Relaxed surfaces of CsTe2Y5Ni4Bi4 (P-3m1)

Miller indices refer to the conventional cell with roughly a = 4.5 Å, c = 23.7 Å. A slab's termination, or an adsorbate's site, needn't be the most stable one. Unless it was free, the lattice is the bulk crystal's, which may come from another functional.

A (01-13) slab (12 Bi, 3 Cs, 12 Ni, 6 Te and 15 Y atoms), relaxed in r2SCAN+rVV10 with the first 19 atoms held:
48
Lattice="4.5366 0 0 -2.2683 26.4195 0 0 0 27.9981" pbc="T T F"
Bi 0 10.082 11.9
Y 2.268 12.333 12.241
Bi 0 14.585 12.582
Ni 2.268 5.39 12.776
Y 2.268 16.836 12.923
Bi 0 19.087 13.264
Ni 2.268 9.831 13.488
Y 2.268 21.398 13.575
Cs 0 0 13.999
Te 2.268 2.997 13.968
Te 0 23.422 14.03
Y 0 5.021 14.423
Ni 0 16.588 14.51
Bi 2.268 7.332 14.734
Y 0 9.584 15.075
Ni 0 21.03 15.222
Bi 2.268 11.835 15.416
Y 0 14.086 15.757
Bi 2.268 16.337 16.098
Bi 2.268 8.501 8.496
Ni 0 17.504 8.569
Y 0 10.69 8.847
Bi 2.268 12.867 9.048
Y 0 14.96 9.431
Bi 2.268 17.305 9.694
Ni 0 8.181 9.929
Y 0 19.594 10.146
Cs 0 24.712 10.144
Te 0 1.329 10.393
Te 2.268 21.625 10.417
Y 2.268 3.248 10.968
Ni 2.268 14.847 11.032
Bi 0 5.608 11.153
Y 2.268 7.801 11.555
Ni 2.268 19.285 11.73
Ni 0 7.169 16.277
Y 0 18.634 16.379
Bi 2.268 20.961 16.881
Ni 0 11.649 16.981
Y 0 23.284 17.019
Te 0 4.88 17.623
Ni 2.268 18.469 17.57
Te 2.268 25.19 17.618
Cs 2.268 1.826 17.815
Y 2.268 6.927 17.86
Bi 0 9.23 18.297
Y 2.268 11.593 18.482
Ni 2.268 9.129 19.403

A (12-32) slab (28 Bi, 7 Cs, 28 Ni, 14 Te and 35 Y atoms), relaxed in r2SCAN+rVV10 with the first 44 atoms held:
112
Lattice="12.0027 0 0 3.4293 23.8304 0 0 0 26.6131" pbc="T T F"
Y 6.001 19.621 11.387
Ni 3.429 14.874 11.485
Bi 12.86 10.19 11.574
Ni 10.288 5.574 11.655
Te 8.573 21.279 11.678
Cs 7.716 0.185 11.833
Y 3.429 12.1 11.833
Te 10.288 2.922 11.988
Ni 8.573 18.626 12.011
Bi 6.001 14.01 12.092
Ni 3.429 9.326 12.182
Y 0.857 4.58 12.279
Y 8.573 15.92 12.351
Bi 3.429 6.556 12.53
Bi 11.145 17.83 12.61
Y 6.001 8.466 12.789
Y 13.717 19.806 12.861
Bi 8.573 10.375 13.048
Ni 11.145 15.059 12.958
Ni 6.001 5.759 13.129
Te 4.287 21.464 13.151
Cs 3.429 0.37 13.307
Y 11.145 12.285 13.307
Te 6.001 3.107 13.462
Ni 4.287 18.812 13.485
Bi 13.717 14.195 13.566
Ni 11.145 9.511 13.655
Y 8.573 4.765 13.752
Y 4.287 16.105 13.825
Bi 11.145 6.741 14.003
Bi 6.859 18.015 14.083
Y 1.715 8.651 14.262
Y 9.431 19.991 14.334
Ni 6.859 15.245 14.431
Bi 4.287 10.561 14.521
Ni 1.715 5.944 14.602
Te 12.003 21.649 14.625
Cs 11.145 0.555 14.78
Y 6.859 12.47 14.78
Te 1.715 3.292 14.935
Bi 9.431 14.38 15.039
Ni 12.003 18.997 14.958
Ni 6.859 9.696 15.128
Y 4.287 4.95 15.226
Bi 12.141 17.227 8.164
Bi 9.451 9.832 8.541
Te 5.14 20.675 8.476
Cs 7.794 23.652 8.471
Y 6.963 7.982 8.557
Y 14.529 19.184 8.613
Te 6.95 2.787 8.665
Ni 12.081 14.617 8.756
Ni 6.976 5.245 9.003
Y 11.937 11.806 9.127
Bi 2.574 13.589 9.063
Ni 5.113 18.255 9.33
Bi 12.016 6.182 9.42
Ni 11.939 8.948 9.426
Y 9.457 4.372 9.454
Y 5.081 15.54 9.454
Bi 7.679 17.389 9.55
Y 2.546 8.053 9.89
Y 10.271 19.169 9.899
Bi 5.127 10.02 10.04
Cs 15.413 23.73 9.976
Te 12.716 21.054 10.123
Ni 7.666 14.762 10.212
Te 2.564 2.781 10.281
Ni 2.464 5.399 10.358
Y 7.761 11.875 10.419
Bi 10.204 13.897 10.549
Ni 12.862 18.442 10.608
Ni 7.717 9.12 10.732
Y 5.093 4.329 10.789
Y 12.848 15.702 10.881
Bi 7.731 6.428 11.162
Bi 3.39 17.605 11.197
Y 10.327 8.286 11.308
Y 11.964 16.285 15.305
Bi 6.898 6.966 15.416
Bi 14.559 18.143 15.451
Y 9.443 8.868 15.732
Y 5.195 20.242 15.824
Ni 2.571 15.451 15.881
Ni 9.428 6.129 16.005
Bi 12.087 10.673 16.064
Y 2.527 12.696 16.194
Ni 7.824 19.171 16.255
Te 7.724 21.789 16.332
Ni 2.622 9.808 16.401
Te 9.574 3.517 16.49
Cs 6.878 0.841 16.638
Bi 5.161 14.551 16.573
Y 12.02 5.402 16.714
Y 7.742 16.518 16.723
Bi 2.609 7.182 17.063
Y 5.207 9.03 17.159
Ni 10.352 15.623 17.187
Bi 10.274 18.388 17.194
Y 12.834 20.199 17.159
Ni 5.175 6.316 17.283
Y 10.354 12.765 17.486
Bi 7.714 10.982 17.55
Ni 3.312 19.325 17.61
Ni 10.21 9.954 17.857
Te 3.338 21.784 17.948
Y 7.762 5.387 18
Cs 2.494 0.919 18.142
Te 5.148 3.896 18.137
Bi 12.839 14.739 18.072
Y 3.325 16.588 18.057
Bi 10.15 7.343 18.449
